Relaxed point defects in Hf7SiO16 (P1)

Each is one defect in a periodic cell, named by the atoms that it adds and removes. Nearby atoms may have rearranged, and its site needn't be the most stable one. Unless it was free, the lattice is the bulk crystal's, which may come from another functional.

One O vacancy (Hf28O63Si4), relaxed in r2SCAN:
95
Lattice="-6.8453 7.3323 0.0054 -0.9916 -0.922 -10.0242 -9.7549 -9.2078 -20.0339" pbc="T T T"
O -16.502 -2.701 -28.428
O -10.975 -8.356 -26.627
O -14.328 -4.822 -26.644
O -12.092 -5.271 -26.153
O -15.355 -1.68 -26.186
Si -13.592 -5.786 -25.322
Hf -10.263 -9.555 -25.152
Hf -10.404 -5.693 -25.138
O -13.537 -3.755 -24.155
O -10.147 -7.458 -24.079
O -12.374 -6.036 -23.931
O -15.603 -2.328 -23.715
O -13.551 -0.746 -23.363
Hf -8.552 -7.684 -22.697
Hf -12.034 -3.801 -22.743
O -10.336 -8.125 -21.669
O -8.613 -5.954 -21.725
O -13.783 -4.372 -21.712
O -12.215 -2.161 -21.445
O -11.434 -5.06 -21.2
O -9.04 -3.493 -21.183
O -14.733 -1.365 -20.901
Hf -12.81 1.532 -20.251
Hf -9.719 -5.186 -20.177
Si -13.183 -1.503 -20.222
Hf -9.242 -1.871 -19.977
O -13.272 -2.924 -19.176
O -9.885 -6.971 -19.123
O -7.693 -5.328 -19.147
O -11.041 -1.549 -19.017
O -13.25 -0.257 -18.97
O -9.76 -3.728 -18.708
O -11.95 -5.344 -18.622
O -8.143 -1.743 -18.286
Hf -11.646 -3.257 -17.856
Hf -8.215 -7.105 -17.849
Hf -7.698 -3.665 -17.741
Hf -11.076 0.073 -17.727
O -8.371 -5.399 -16.732
O -6.039 -3.944 -16.606
O -11.679 -1.623 -16.618
O -9.504 0.001 -16.51
O -10.655 2.915 -16.184
O -7.055 -0.678 -16.08
O -8.701 -2.988 -16.041
O -12.171 0.872 -16.002
Si -5.313 -4.909 -15.31
Hf -8.81 -1.251 -15.05
Hf -8.966 2.513 -15.144
Hf -12.728 -0.981 -14.999
O -6.78 -4.9 -14.309
O -5.261 -2.82 -14.111
O -8.656 0.848 -13.973
O -10.962 2.216 -13.953
O -10.522 -1.137 -13.928
O -9.166 -3.421 -13.572
O -7.301 -1.389 -13.641
O -5.258 0.193 -13.373
Hf -7.049 -3.34 -12.917
Hf -3.737 -2.975 -12.732
Hf -7.081 0.545 -12.589
Hf -10.592 0.576 -12.625
O -5.453 -3.584 -11.696
O -7.123 2.326 -11.701
O -8.861 0.127 -11.557
O -3.892 -1.389 -11.462
O -9.995 2.806 -11.361
O -7.762 4.749 -11.237
O -4.174 0.968 -11.028
O -6.314 -0.368 -10.784
Hf -8.331 3.04 -10.178
Si -4.678 -0.538 -10.125
Hf -1.076 -0.956 -10.047
O -2.963 -0.598 -9.196
O -6.269 3.061 -9.152
O -5.01 -1.976 -9.088
O -8.328 1.309 -9.059
O -4.905 0.792 -8.779
O -8.409 4.563 -8.753
O -10.473 2.821 -8.734
Hf -3.402 -2.366 -7.845
Hf -2.867 1.04 -7.755
Hf -6.687 1.176 -7.788
Hf -6.251 4.637 -7.722
O -3.409 -0.7 -6.667
O -6.864 2.897 -6.716
O -7.322 5.261 -6.084
O -3.814 1.843 -5.971
Hf -4.412 -0.054 -4.987
O -5.283 3.414 -4.312
O -2.242 -0.26 -4.012
O -7.717 4.812 -3.613
Hf -5.612 4.924 -2.929
Hf -2.263 1.406 -2.788
Hf -3.508 3.649 -0.123
